Relaxed structures from a DFT study of these cases:
- an O vacancy with added 2 H near the interface of amorphous SiO2 on amorphous InGaZnO4 (model 2)
- an O vacancy near the interface of amorphous SiO2 on amorphous InGaZnO4 (model 2)

They can include metastable forms and reference structures, such as a clean host or a free molecule. Learned potentials proposed many of the starting structures, and made any amorphous part.

A periodic cell (Ga20H2In20O149Si35Zn20), relaxed in r2SCAN:
246
Lattice="11 0 0 0 11 0 0 0 26.7144" pbc="T T T"
In 8.351 5.627 0.012
In 0.068 9.044 0.002
O 3.589 9.054 0.129
O 7.013 1.357 0.171
Zn 9.063 1.073 0.251
O 7.247 3.868 0.54
Zn 10.758 3.497 0.582
O 6.757 6.855 0.738
H 10.174 7.502 0.688
Zn 5.919 0.096 1.018
O 6.875 9.432 0.985
O 9.758 10.445 1.038
Ga 2.585 10.513 1.092
Zn 2.682 7.58 1.222
O 9.53 2.425 1.732
Zn 2.355 2.548 1.742
O 3.939 6.243 1.686
O 4.25 0.024 1.816
O 1.475 9.17 1.772
O 1.028 4.051 1.99
O 1.636 0.836 2.129
O 9.069 5.492 2.054
Zn 10.558 6.866 2.221
Zn 10.582 0.764 2.439
In 8.428 9.355 2.51
In 7.892 3.403 2.61
In 5.702 6.639 2.584
O 1.368 6.853 2.903
H 9.914 8.4 2.904
O 3.517 3.37 2.963
In 2.766 5.28 3.164
O 6.557 2.028 3.396
O 8.89 0.079 3.544
O 7.369 7.624 3.503
Ga 4.567 10.242 3.497
O 6.734 5.047 3.628
Ga 1.574 8.597 3.617
O 3.498 8.752 3.696
In 0.053 3.689 3.784
Ga 8.458 5.99 3.839
O 6.388 10.21 3.765
Zn 4.777 2.427 4.016
Zn 1.918 0.839 4.245
O 0.194 1.704 4.224
O 9.111 4.035 4.357
O 4.396 6.25 4.413
O 3.854 0.633 4.484
Ga 7.309 0.74 4.515
O 9.995 6.651 4.552
O 0.902 10.048 4.592
Zn 10.088 0.213 5.137
O 1.538 4.665 5.077
Zn 6.832 8.666 5.165
Ga 5.703 5.147 5.32
Ga 3.674 7.722 5.436
O 1.745 7.798 5.525
O 4.555 3.646 5.619
O 8.615 1.388 5.732
O 4.978 9.037 5.949
Ga 2.749 3.635 6.133
O 8.281 9.582 6.074
O 6.156 0.975 6.242
In 0.222 6.342 6.168
O 6.584 6.737 6.154
O 2.371 1.809 6.297
In 9.027 3.292 6.435
O 7.029 4.244 6.396
Ga 1.058 9.499 6.439
In 4.255 0.113 6.516
O 10.968 -0.001 6.908
O 3.911 6.705 7.026
O 9.512 5.305 7.197
Zn 7.853 0.431 7.334
Zn 6.129 2.719 7.264
Ga 7.695 5.812 7.335
O 2.651 9.907 7.26
Ga 0.884 1.498 7.415
O 10.893 3.042 7.417
O 10.846 8.345 7.446
Zn 5.5 7.761 7.496
Ga 9.021 8.856 7.554
O 2.777 4.131 7.897
O 8.01 2.316 8.158
O 1.035 6.109 8.2
Ga 2.937 5.966 8.367
O 8.175 7.429 8.358
O 4.397 0.635 8.586
Zn 10.984 4.505 8.703
O 8.355 10.143 8.776
Zn 3.316 2.52 8.862
O 5.373 3.081 9
O 1.647 1.437 9.093
O 7.155 5.269 9.079
O 5.384 8.758 9.053
Ga 0.633 7.842 9.226
In 3.503 9.734 9.168
O 2.545 7.766 9.55
Ga 8.574 2.723 9.833
O 4.137 5.768 9.809
Ga 8.693 6.19 9.809
Ga 5.622 4.658 9.923
O 0.479 9.596 10.034
Zn 9.81 10.59 10.019
O 9.936 1.524 10.174
O 9.463 4.402 10.175
O 10.305 7.087 10.238
In 7.017 8.957 10.281
In 5.253 1.353 10.422
Ga 0.671 2.002 10.519
O 3.664 2.649 10.844
O 1.019 3.826 10.823
O 7.325 2.166 11.11
Ga 3.673 7.098 11.125
O 3.473 10.608 11.057
O 7.86 7.137 11.176
O 6.078 10.633 11.302
O 8.711 9.749 11.515
Ga 2.717 3.928 11.653
In 1.55 10.127 11.739
O 5.876 4.749 11.756
Zn 10.557 4.687 11.916
O 5.281 7.872 11.862
O 0.895 1.113 12.099
O 2.961 5.698 12.234
In 9.643 7.959 12.241
O 2.688 8.28 12.278
In 7.617 0.406 12.435
Zn 6.902 3.401 12.676
In 4.387 9.656 12.746
In 6.671 6.426 12.764
O 10.76 6.313 12.854
Zn 1.45 7.052 13.166
O 0.291 9.073 13.3
O 2.584 3.425 13.425
O 6.178 1.839 13.486
O 8.069 4.746 13.525
O 10.331 3.471 13.6
O 8.986 0.73 13.839
O 8.15 7.589 13.827
O 2.436 10.501 13.796
In 0.943 2.11 13.889
O 5.603 10.474 14.185
In 3.462 5.085 14.254
O 5.276 6.223 14.412
Si 1.134 9.861 14.481
Si 9.165 4.105 14.566
Si 5.61 0.99 14.754
O 0.167 0.077 14.999
O 2.165 6.508 15.072
Si 9.524 10.99 15.136
O 4.153 1.537 15.221
O 8.961 9.504 15.331
O 8.289 3.035 15.419
Si 8.165 8.113 15.356
O 4.026 8.241 15.616
O 1.635 2.475 15.735
O 9.852 5.018 15.742
Si 5.297 7.239 15.71
O 6.603 8.145 15.813
O 1.435 8.921 15.754
O 6.596 1.15 16.047
Si 2.519 7.769 16.047
Si 3.163 2.413 16.13
O 3.873 3.987 16.15
O 9.191 0.796 16.487
Si 7.984 1.863 16.483
O 8.882 7.245 16.498
O 5.085 6.224 16.958
Si 9.405 5.84 17.069
Si 4.654 4.74 17.42
O 2.547 7.501 17.626
O 3.182 1.938 17.661
O 5.928 3.886 17.831
O 8.236 5.08 17.893
O 7.986 2.428 17.994
O 10.567 6.159 18.151
O 0.764 0.762 18.404
Si 7.407 3.838 18.498
O 3.655 4.808 18.661
Si 2.036 1.751 18.779
Si 2.586 7.897 19.195
O 1.415 3.166 19.252
O 9.892 9.747 19.258
O 2.998 9.435 19.455
Si 10.87 0.033 19.561
Si 10.867 6.523 19.71
O 1.144 7.503 19.784
O 2.912 1.061 19.959
O 3.665 7.024 20.004
O 7.371 3.867 20.105
Si 3.81 5.433 20.157
O 9.931 1.11 20.347
O 9.704 7.399 20.441
O 0.131 5.118 20.493
Si 2.574 10.588 20.524
Si 9.313 8.964 20.606
O 0.976 10.499 20.633
Si 1.27 3.968 20.651
O 5.261 5.221 20.761
O 2.659 4.724 21.032
O 7.722 9.017 20.965
Si 6.53 4.449 21.363
Si 9.405 0.566 21.793
O 0.997 2.839 21.776
O 9.838 9.956 21.839
O 7.784 0.507 21.899
O 3.209 10.463 21.975
O 7.418 5.49 22.189
Si 7.256 9.978 22.22
O 5.957 3.246 22.272
O 5.665 9.832 22.278
O 10.047 1.5 22.938
Si 4.434 10.58 22.997
Si 0.476 2.238 23.174
O 4.932 1.075 23.335
O 9.689 5.008 23.377
O 8.862 7.406 23.385
Si 8.314 5.876 23.477
Si 5.371 2.593 23.607
O 7.827 9.698 23.723
O 1.397 1.184 24.011
O 4.013 3.317 24.175
O 0.495 3.45 24.227
O 1.045 5.962 24.256
Si 8.895 8.671 24.397
O 3.947 9.891 24.361
Si 10.843 4.891 24.48
O 6.511 2.742 24.764
O 7.552 5.591 24.846
O 3.376 7.303 24.77
O 10.319 9.249 24.807
Si 2.186 6.348 25.348
Si 4.092 8.645 25.37
O 5.686 8.367 25.487
Si 1.23 1.238 25.639
Si 3.509 3.469 25.704
O 8.251 8.158 25.837
O 2.845 4.925 25.895
O 10.258 4.893 26.016
O 10.808 1.782 26.195
O 2.398 2.334 26.227
O 1.57 10.777 26.241
Si 6.391 2.803 26.382
O 1.445 7.17 26.506
Si 6.824 8.23 26.596
O 4.789 3.082 26.668

A periodic cell (Ga20H2In20O149Si35Zn20, charge +2), relaxed in r2SCAN:
246
Lattice="11 0 0 0 11 0 0 0 26.7144" pbc="T T T"
In 0.13 8.952 0.033
O 6.868 1.29 0.122
O 3.5 9.066 0.132
Zn 8.939 1.152 0.255
Zn 10.667 3.467 0.637
O 7.175 3.763 0.568
O 9.224 10.233 0.624
O 6.725 6.757 0.727
Zn 5.703 10.985 0.758
O 6.591 9.295 0.967
Ga 2.506 10.566 1.149
Zn 2.712 7.582 1.245
H 10.047 7.868 1.363
Zn 2.27 2.648 1.685
O 3.982 6.235 1.674
O 4.19 0.047 1.821
O 9.447 2.32 1.765
O 1.399 9.225 1.81
O 0.902 4.129 2.005
O 9.064 5.42 1.983
O 1.601 0.924 2.169
Zn 10.734 6.552 2.235
In 8.155 9.423 2.476
Zn 10.677 0.936 2.623
In 7.884 3.415 2.645
In 5.726 6.667 2.592
O 1.511 6.893 2.876
O 3.419 3.388 2.961
In 2.864 5.333 3.239
O 9.386 10.724 3.349
O 6.518 2.105 3.469
O 7.466 7.677 3.457
Ga 4.611 10.284 3.492
O 6.784 5.109 3.631
Ga 1.637 8.63 3.647
O 3.569 8.777 3.658
Ga 8.531 5.988 3.787
O 6.487 10.309 3.757
In 0.138 3.753 3.902
Zn 4.701 2.488 3.997
O 9.141 4.071 4.333
O 10.147 6.678 4.313
Zn 1.945 0.903 4.36
O 0.217 1.786 4.373
O 4.47 6.311 4.407
O 3.923 0.658 4.509
O 1.022 10.09 4.634
Ga 7.088 0.87 4.697
O 1.6 4.745 5.12
Zn 6.91 8.654 5.228
Zn 10.002 10.98 5.175
Ga 5.743 5.173 5.333
O 1.802 7.811 5.501
Ga 3.731 7.769 5.451
O 8.617 1.344 5.608
O 4.543 3.714 5.58
O 5.052 9.08 5.915
O 8.434 9.557 6.009
In 0.241 6.397 6.15
O 6.635 6.764 6.127
Ga 2.776 3.679 6.193
O 2.409 1.835 6.306
O 6.16 1.005 6.353
In 9.076 3.288 6.396
O 7.05 4.24 6.377
Ga 1.108 9.525 6.469
In 4.247 0.145 6.571
O 10.98 0.009 6.907
O 9.536 5.356 6.977
O 3.967 6.714 7.009
Ga 7.755 5.825 7.304
O 2.711 9.873 7.275
Zn 7.948 0.472 7.392
Ga 0.879 1.522 7.401
Zn 6.193 2.778 7.356
O 10.934 3.094 7.39
O 10.894 8.344 7.413
Zn 5.545 7.762 7.514
Ga 9.071 8.857 7.573
O 2.801 4.161 7.949
O 8.088 2.339 8.117
O 1.064 6.121 8.188
O 8.223 7.415 8.325
Ga 2.978 6.026 8.383
O 4.402 0.656 8.62
O 8.398 10.147 8.749
Zn 0.191 4.451 8.798
Zn 3.34 2.522 8.891
O 5.399 3.095 9.045
O 7.216 5.248 9.036
O 5.433 8.806 9.027
O 1.661 1.453 9.063
Ga 0.668 7.843 9.235
In 3.536 9.74 9.212
O 2.579 7.759 9.537
Ga 8.618 2.73 9.835
O 4.225 5.829 9.784
Ga 8.73 6.186 9.808
Ga 5.68 4.69 9.928
O 0.52 9.607 10.01
Zn 9.823 10.569 10.049
O 9.969 1.51 10.122
O 9.511 4.404 10.14
O 10.319 7.114 10.223
In 6.984 8.928 10.366
In 5.263 1.366 10.482
Ga 0.699 1.97 10.517
O 1.032 3.822 10.761
O 3.651 2.631 10.859
O 7.364 2.164 11.096
Ga 3.72 7.088 11.148
O 3.486 10.607 11.089
O 7.875 7.105 11.173
O 6.088 10.642 11.313
O 8.711 9.732 11.511
Ga 2.716 3.922 11.658
O 5.915 4.749 11.749
In 1.559 10.112 11.753
Zn 10.561 4.66 11.927
O 5.326 7.896 11.854
O 0.9 1.102 12.1
O 3.001 5.681 12.218
In 9.653 7.944 12.257
O 2.714 8.261 12.274
In 7.616 0.395 12.463
Zn 6.931 3.394 12.68
O 10.788 6.3 12.823
In 6.696 6.41 12.791
In 4.375 9.646 12.799
Zn 1.469 7.041 13.176
O 0.303 9.059 13.291
O 2.533 3.432 13.417
O 6.162 1.841 13.464
O 8.086 4.747 13.516
O 10.333 3.467 13.593
O 9.012 0.728 13.83
O 8.167 7.584 13.828
O 2.441 10.477 13.803
In 0.924 2.09 13.906
O 5.632 10.478 14.18
In 3.455 5.06 14.27
O 5.264 6.215 14.397
Si 1.133 9.843 14.49
Si 9.171 4.103 14.571
Si 5.608 0.996 14.751
O 0.17 0.064 14.997
O 2.163 6.496 15.064
Si 9.526 10.986 15.14
O 4.143 1.521 15.215
O 8.955 9.503 15.324
O 8.289 3.026 15.403
Si 8.165 8.108 15.362
O 4.018 8.229 15.607
O 1.631 2.457 15.74
O 9.846 5.015 15.747
Si 5.29 7.224 15.705
O 6.597 8.129 15.795
O 1.423 8.898 15.756
O 6.596 1.16 16.035
Si 3.157 2.389 16.14
O 3.87 3.963 16.145
Si 2.514 7.752 16.051
O 9.191 0.797 16.484
Si 7.985 1.865 16.48
O 8.881 7.243 16.503
O 5.075 6.204 16.945
Si 9.385 5.83 17.078
Si 4.633 4.728 17.422
O 2.538 7.484 17.627
O 3.17 1.918 17.672
O 5.896 3.872 17.862
O 8.2 5.077 17.884
O 7.98 2.43 17.988
O 10.541 6.132 18.168
O 0.749 0.737 18.408
Si 7.386 3.83 18.501
O 3.6 4.812 18.634
Si 2.018 1.731 18.785
Si 2.558 7.884 19.195
O 1.385 3.139 19.262
O 9.866 9.729 19.264
O 2.966 9.423 19.454
Si 10.848 0.015 19.56
Si 10.844 6.505 19.721
O 1.114 7.493 19.781
O 2.887 1.045 19.976
O 3.629 7.012 20.016
O 7.362 3.84 20.113
Si 3.769 5.419 20.135
O 9.902 1.092 20.346
O 0.11 5.104 20.517
O 9.68 7.379 20.46
Si 2.543 10.569 20.525
Si 9.287 8.944 20.604
O 0.945 10.487 20.648
Si 1.247 3.95 20.654
O 5.232 5.194 20.704
O 2.641 4.697 21.031
O 7.694 8.993 20.974
Si 6.477 4.422 21.335
Si 9.371 0.549 21.783
O 0.979 2.829 21.798
O 9.803 9.937 21.848
O 7.75 0.49 21.912
O 3.179 10.427 21.982
O 7.332 5.476 22.188
Si 7.236 9.959 22.22
O 5.878 3.239 22.262
O 5.647 9.814 22.332
O 10.005 1.481 22.94
Si 4.397 10.568 23
Si 0.433 2.213 23.17
O 4.863 1.069 23.356
O 9.554 4.894 23.42
O 8.832 7.331 23.411
Si 8.218 5.825 23.475
Si 5.284 2.597 23.591
O 7.834 9.666 23.725
O 1.325 1.149 24.042
O 3.915 3.311 24.171
O 0.445 3.414 24.251
O 0.871 5.961 24.322
Si 8.858 8.605 24.389
O 3.912 9.895 24.387
Si 10.729 4.822 24.497
O 6.411 2.765 24.768
O 7.428 5.609 24.847
O 3.138 7.337 24.804
O 10.294 9.099 24.889
Si 2.022 6.32 25.398
Si 3.967 8.622 25.36
O 5.531 8.188 25.454
Si 1.131 1.228 25.656
Si 3.408 3.464 25.691
O 2.733 4.916 25.911
O 8.142 8.2 25.854
O 10.16 4.827 26.044
O 10.708 1.753 26.238
O 2.295 2.333 26.248
O 1.459 10.773 26.303
Si 6.27 2.763 26.378
Si 6.678 8.102 26.55
O 1.302 7.088 26.64
H 8.74 9.743 26.648
O 4.678 3.074 26.674
In 8.243 5.492 26.699

A periodic cell (Ga20H2In20O149Si35Zn20, charge +3, net moment 1 μB), relaxed in r2SCAN:
246
Lattice="11 0 0 0 11 0 0 0 26.7144" pbc="T T T"
O 4.718 3.108 0.004
In 8.235 5.601 0.006
O 1.254 6.99 0.023
H 8.796 9.524 0.025
Zn 8.884 0.973 0.209
O 6.888 1.327 0.157
O 3.445 9.001 0.15
Zn 10.479 3.256 0.505
O 7.247 3.826 0.629
O 6.691 6.852 0.724
O 9.291 10.052 0.696
Zn 5.665 0.124 0.894
O 6.564 9.408 0.871
Ga 2.503 10.497 1.233
Zn 2.917 7.562 1.367
Zn 0.246 6.003 1.526
Zn 2.202 2.669 1.564
O 9.318 2.157 1.753
O 0.711 4.05 1.783
O 9.314 6.035 1.811
O 4.06 6.071 1.758
O 1.209 9.202 1.764
O 4.137 0.073 1.89
O 1.556 0.923 2.123
In 8.034 9.492 2.473
Zn 10.661 1.034 2.623
In 5.789 6.736 2.619
In 7.907 3.409 2.766
O 1.492 6.746 2.861
O 2.953 3.351 3.169
O 3.506 8.706 3.167
O 6.315 2.28 3.412
O 9.702 10.427 3.408
In 3.007 5.411 3.456
O 7.463 7.799 3.509
H 10.434 9.788 3.486
O 6.971 5.222 3.583
Ga 1.659 8.475 3.616
Ga 4.6 10.143 3.604
O 6.521 10.518 3.568
Ga 8.812 6.216 3.652
Zn 4.495 2.517 3.901
In 0.403 3.742 3.865
O 9.387 4.281 4.125
Zn 1.941 0.817 4.205
O 0.255 1.773 4.387
O 3.881 0.651 4.474
O 4.58 6.414 4.486
Ga 6.902 1.023 4.624
O 1.086 9.995 4.552
O 10.018 7.116 4.668
O 8.581 1.592 5.054
O 1.654 4.819 5.224
Zn 9.891 0.191 5.316
Ga 5.901 5.207 5.261
Zn 6.92 8.616 5.369
O 4.981 9.245 5.415
O 4.588 3.812 5.486
O 1.964 7.788 5.479
Ga 3.852 7.778 5.667
O 8.334 9.791 6.139
In 9.162 3.254 6.237
Ga 2.87 3.745 6.244
In 0.281 6.447 6.163
O 6.654 6.787 6.178
O 6.157 1.045 6.34
O 7.183 4.238 6.293
O 2.525 1.897 6.395
Ga 1.186 9.535 6.404
In 4.159 0.318 6.56
O 0.071 0.04 6.836
O 9.648 5.232 7.008
Ga 7.915 5.848 7.178
O 4.039 6.778 7.179
O 2.803 9.849 7.231
Zn 6.277 2.846 7.321
O 10.956 3.047 7.333
Ga 0.954 1.535 7.421
O 10.985 8.422 7.413
Zn 7.687 0.331 7.495
Ga 9.165 8.94 7.574
O 8.137 2.227 7.991
O 2.907 4.212 7.993
O 1.049 6.143 8.205
Zn 5.698 7.089 8.156
O 8.462 7.378 8.198
Ga 2.929 6.055 8.458
O 4.464 0.664 8.626
Zn 10.973 4.524 8.642
O 8.399 10.1 8.84
Zn 3.364 2.542 8.903
O 6.96 5.582 8.888
O 5.571 8.807 8.928
O 5.506 3.102 9.019
O 1.698 1.473 9.095
In 3.67 9.699 9.176
Ga 0.668 7.89 9.265
O 2.578 7.788 9.57
Ga 8.592 2.675 9.751
O 4.287 5.929 9.79
Ga 8.72 6.264 9.764
Ga 5.653 4.672 9.948
O 9.373 4.436 10
O 0.484 9.628 10.047
O 9.978 1.53 10.082
Zn 9.804 10.599 10.143
O 10.343 7.108 10.254
In 6.99 8.998 10.42
In 5.277 1.399 10.505
Ga 0.685 2.011 10.514
O 3.749 2.787 10.827
O 0.989 3.848 10.793
O 7.373 2.16 11.068
O 7.874 7.151 11.139
O 3.518 10.596 11.053
Ga 3.722 7.118 11.209
O 6.082 10.681 11.342
O 8.703 9.768 11.592
Ga 2.672 3.937 11.679
O 5.99 4.776 11.728
In 1.59 10.144 11.734
Zn 10.572 4.707 11.923
O 5.34 7.94 11.865
O 0.92 1.131 12.086
O 3.005 5.692 12.225
In 9.672 7.974 12.267
O 2.728 8.287 12.318
In 7.579 0.403 12.552
Zn 7 3.418 12.659
O 10.791 6.328 12.847
In 6.719 6.439 12.791
In 4.377 9.683 12.831
Zn 1.462 7.083 13.228
O 0.329 9.088 13.287
O 2.55 3.436 13.429
O 6.161 1.915 13.472
O 8.122 4.785 13.5
O 10.352 3.504 13.586
O 9.039 0.795 13.834
O 8.179 7.611 13.819
O 2.459 10.523 13.792
In 0.92 2.109 13.909
O 5.691 10.546 14.159
In 3.457 5.076 14.285
O 5.272 6.237 14.382
Si 1.154 9.879 14.483
Si 9.198 4.146 14.569
Si 5.624 1.059 14.763
O 0.185 0.094 14.99
Si 9.54 0.029 15.14
O 2.178 6.522 15.089
O 4.146 1.534 15.226
O 8.945 9.551 15.292
O 8.315 3.072 15.401
Si 8.176 8.145 15.353
O 4.034 8.263 15.589
O 1.634 2.479 15.741
O 9.867 5.064 15.741
Si 5.298 7.246 15.693
O 1.448 8.935 15.747
O 6.607 8.15 15.78
O 6.614 1.222 16.04
Si 3.158 2.41 16.147
O 3.881 3.979 16.148
Si 2.535 7.791 16.063
O 9.206 0.833 16.487
Si 8.011 1.915 16.486
O 8.905 7.294 16.494
O 5.065 6.23 16.931
Si 9.405 5.879 17.072
Si 4.641 4.753 17.424
O 2.567 7.552 17.642
O 3.17 1.944 17.679
O 5.918 3.916 17.861
O 8.22 5.13 17.885
O 8.01 2.484 17.99
O 10.568 6.181 18.154
O 0.755 0.752 18.411
Si 7.408 3.881 18.501
O 3.608 4.829 18.636
Si 2.016 1.756 18.789
Si 2.58 7.915 19.222
O 1.367 3.159 19.264
O 9.872 9.752 19.259
O 2.99 9.447 19.517
Si 10.854 0.035 19.564
Si 10.852 6.537 19.714
O 1.133 7.511 19.797
O 2.885 1.083 19.985
O 3.652 7.024 20.023
O 7.377 3.885 20.114
Si 3.764 5.428 20.142
O 9.9 1.11 20.347
O 9.678 7.402 20.447
O 0.088 5.13 20.507
Si 1.225 3.979 20.647
Si 9.278 8.962 20.588
Si 2.547 10.613 20.555
O 5.205 5.159 20.746
O 0.947 10.521 20.665
O 2.614 4.727 21.027
O 7.681 9.012 20.956
Si 6.483 4.424 21.347
Si 9.362 0.555 21.775
O 0.95 2.878 21.813
O 9.79 9.944 21.843
O 7.74 0.505 21.902
O 3.179 10.527 22.02
O 7.311 5.5 22.204
Si 7.218 9.976 22.199
O 5.946 3.217 22.289
O 5.63 9.831 22.34
O 10.004 1.464 22.948
Si 4.403 10.599 23.036
Si 0.422 2.211 23.161
O 9.527 4.884 23.432
O 8.847 7.335 23.41
O 4.931 1.067 23.46
Si 8.205 5.839 23.483
Si 5.356 2.605 23.633
O 7.822 9.678 23.706
O 1.358 1.157 24.008
O 3.98 3.333 24.193
O 0.395 3.372 24.295
O 0.839 5.928 24.373
Si 8.848 8.623 24.36
O 3.875 9.895 24.399
Si 10.691 4.79 24.512
O 6.469 2.826 24.819
O 3.038 7.359 24.841
O 10.297 9.12 24.844
O 7.425 5.655 24.867
Si 1.998 6.279 25.436
O 5.488 8.17 25.421
Si 3.929 8.621 25.363
Si 1.186 1.208 25.618
Si 3.464 3.473 25.703
O 8.134 8.24 25.838
O 2.761 4.913 25.936
O 10.127 4.795 26.065
O 10.709 1.581 26.213
O 2.316 2.347 26.225
O 1.6 10.775 26.262
Si 6.332 2.825 26.431
Si 6.643 8.174 26.513
In 0.294 9.064 26.59

A periodic cell (Ga20H2In20O149Si35Zn20, charge +4), relaxed in r2SCAN:
246
Lattice="11 0 0 0 11 0 0 0 26.7144" pbc="T T T"
O 4.77 3.134 0.06
Zn 8.975 1.052 0.19
O 3.57 9 0.18
O 6.99 1.371 0.407
Zn 10.607 3.337 0.434
O 7.265 3.879 0.591
O 6.721 6.926 0.735
O 7.015 9.568 0.657
H 8.005 9.747 0.663
O 9.539 10.204 0.692
Ga 2.709 10.502 1.165
Zn 2.814 7.579 1.298
Zn 0.226 6.022 1.437
Zn 6.175 0.137 1.648
Zn 2.354 2.693 1.565
O 9.48 2.287 1.716
O 4.033 6.174 1.719
O 1.375 9.208 1.729
H 9.577 10.265 1.685
O 0.853 4.106 1.767
O 9.294 5.852 1.796
O 4.317 10.901 1.978
O 1.739 0.921 2.088
Zn 10.824 1.004 2.436
In 7.904 3.373 2.606
In 5.793 6.726 2.58
O 1.422 6.772 2.845
O 3.161 3.38 3.128
O 9.576 10.71 3.261
O 6.466 2.162 3.442
In 2.974 5.426 3.36
O 6.883 5.104 3.518
O 3.484 8.64 3.501
Ga 8.686 6.034 3.594
O 7.443 7.634 3.623
Ga 1.594 8.54 3.583
O 6.508 10.443 3.603
Ga 4.604 10.123 3.727
In 0.337 3.826 3.775
Zn 4.633 2.508 3.966
In 9.034 8.93 3.977
O 9.323 4.216 4.128
Zn 2.036 0.864 4.155
O 0.358 1.86 4.237
O 3.919 0.688 4.526
O 4.561 6.36 4.45
O 9.979 7.112 4.474
O 1.038 10.069 4.558
Ga 7.016 0.886 4.67
Zn 10.253 0.429 5.055
O 1.614 4.828 5.152
Ga 5.849 5.163 5.251
O 8.612 1.384 5.502
O 1.805 7.81 5.467
Ga 3.724 7.787 5.522
Zn 6.651 8.483 5.494
O 4.584 3.765 5.565
O 4.904 9.271 5.561
O 8.335 9.396 5.905
Ga 2.816 3.758 6.219
In 0.256 6.48 6.177
In 9.146 3.315 6.297
O 7.167 4.229 6.258
O 6.505 6.7 6.265
O 6.169 1.046 6.352
O 2.484 1.92 6.387
Ga 1.146 9.591 6.419
In 4.169 0.332 6.605
O 0.045 0.111 6.806
O 9.588 5.345 6.828
O 3.893 6.833 7.096
Ga 7.846 5.837 7.214
Zn 6.213 2.87 7.301
O 2.739 9.909 7.251
Zn 7.924 0.602 7.394
Ga 0.934 1.579 7.438
O 10.955 3.124 7.358
O 10.93 8.44 7.37
Ga 9.108 8.915 7.53
O 2.795 4.252 7.971
O 8.105 2.448 8.061
Zn 5.545 7.067 8.147
O 0.97 6.171 8.225
O 8.399 7.384 8.212
Ga 2.863 6.102 8.424
O 8.454 10.241 8.603
O 4.404 0.677 8.652
Zn 0.124 4.475 8.802
Zn 3.326 2.592 8.899
O 6.956 5.54 8.911
O 5.507 8.786 8.936
O 5.401 3.128 8.982
O 1.665 1.515 9.106
In 3.611 9.715 9.182
Ga 0.614 7.929 9.265
O 2.522 7.795 9.562
O 4.281 5.979 9.72
Ga 8.567 2.756 9.821
Ga 8.685 6.286 9.78
Ga 5.61 4.674 9.947
O 9.384 4.489 10.047
O 0.455 9.684 9.993
O 9.923 1.554 10.09
Zn 9.738 10.608 10.056
O 10.278 7.189 10.254
In 5.227 1.413 10.503
Ga 0.637 1.998 10.531
In 6.838 8.941 10.497
O 0.942 3.862 10.746
O 3.705 2.801 10.83
O 7.312 2.197 11.072
O 3.459 10.586 11.065
Ga 3.669 7.124 11.192
O 7.811 7.13 11.157
O 6.02 10.698 11.335
O 8.619 9.765 11.478
Ga 2.62 3.942 11.674
O 5.917 4.776 11.73
In 1.525 10.146 11.727
Zn 10.497 4.704 11.94
O 5.281 7.946 11.873
O 0.886 1.141 12.099
O 2.977 5.69 12.193
In 9.609 7.995 12.262
O 2.661 8.278 12.304
In 7.535 0.413 12.518
Zn 6.918 3.423 12.69
O 10.735 6.34 12.823
In 6.671 6.419 12.814
In 4.287 9.679 12.869
Zn 1.409 7.069 13.218
O 0.26 9.108 13.26
O 2.454 3.458 13.416
O 6.112 1.893 13.46
O 8.069 4.785 13.499
O 10.29 3.493 13.57
O 9.008 0.746 13.792
O 8.121 7.628 13.804
O 2.403 10.508 13.791
In 0.858 2.105 13.932
O 5.629 10.531 14.159
In 3.404 5.062 14.289
O 5.218 6.223 14.38
Si 1.094 9.868 14.477
Si 9.144 4.136 14.569
Si 5.57 1.045 14.759
O 0.14 0.091 14.987
Si 9.492 0.009 15.123
O 2.12 6.508 15.064
O 4.095 1.544 15.203
O 8.912 9.53 15.294
O 8.255 3.05 15.375
Si 8.125 8.134 15.352
O 3.974 8.253 15.555
O 1.592 2.482 15.749
O 9.829 5.04 15.736
Si 5.242 7.242 15.689
O 1.379 8.905 15.724
O 6.553 8.142 15.769
O 6.563 1.205 16.03
Si 2.479 7.773 16.046
Si 3.116 2.402 16.154
O 3.824 3.977 16.153
O 9.158 0.824 16.457
Si 7.961 1.899 16.472
O 8.85 7.263 16.475
O 5 6.232 16.927
Si 9.383 5.867 17.071
Si 4.62 4.741 17.417
O 2.528 7.522 17.619
O 3.147 1.909 17.673
O 5.925 3.911 17.768
O 8.221 5.11 17.902
O 7.989 2.461 17.974
O 10.555 6.197 18.132
O 0.737 0.745 18.447
Si 7.383 3.859 18.476
O 3.649 4.774 18.678
Si 2.014 1.732 18.809
Si 2.58 7.886 19.201
O 1.388 3.147 19.273
O 9.867 9.749 19.304
O 2.978 9.424 19.472
Si 10.857 0.023 19.613
Si 10.846 6.521 19.701
O 1.146 7.468 19.799
O 2.895 1.053 19.992
O 3.68 7.008 19.981
O 7.301 3.836 20.079
Si 3.771 5.416 20.17
O 9.916 1.089 20.426
O 9.687 7.387 20.45
O 0.058 5.101 20.476
Si 2.565 10.572 20.544
Si 1.216 3.979 20.643
Si 9.296 8.944 20.632
O 0.967 10.492 20.687
O 5.176 5.135 20.853
O 2.583 4.759 21.035
O 7.708 8.993 21.031
Si 6.504 4.412 21.355
O 0.952 2.884 21.818
Si 9.409 0.52 21.86
O 9.831 9.906 21.897
O 7.792 0.467 22.041
O 3.231 10.435 21.989
O 7.423 5.499 22.099
Si 7.271 9.93 22.301
O 6.075 3.227 22.374
O 5.686 9.795 22.439
O 10.075 1.429 23.024
Si 4.421 10.578 23.036
Si 0.48 2.215 23.181
O 4.888 1.082 23.388
O 9.626 4.845 23.383
Si 8.29 5.789 23.405
O 8.961 7.274 23.372
Si 5.419 2.566 23.661
O 7.884 9.58 23.797
O 1.46 1.181 24.009
O 4.09 3.37 24.23
O 0.478 3.382 24.32
O 0.945 5.943 24.326
Si 8.971 8.533 24.363
O 3.889 9.905 24.415
Si 10.784 4.816 24.471
O 7.464 5.529 24.755
O 10.419 9.064 24.796
O 6.507 2.623 24.895
O 3.167 7.357 24.892
Si 2.072 6.301 25.418
O 5.621 8.264 25.431
Si 4.043 8.647 25.381
Si 1.298 1.237 25.616
Si 3.546 3.508 25.724
O 8.306 7.978 25.813
O 2.809 4.931 25.957
O 10.208 4.878 26.032
O 10.828 1.617 26.229
O 2.407 2.372 26.239
O 1.709 10.801 26.259
Si 6.365 2.765 26.494
Si 6.825 8.2 26.461
In 8.248 5.641 26.615
In 0.311 9.175 26.574
O 1.272 7.018 26.698
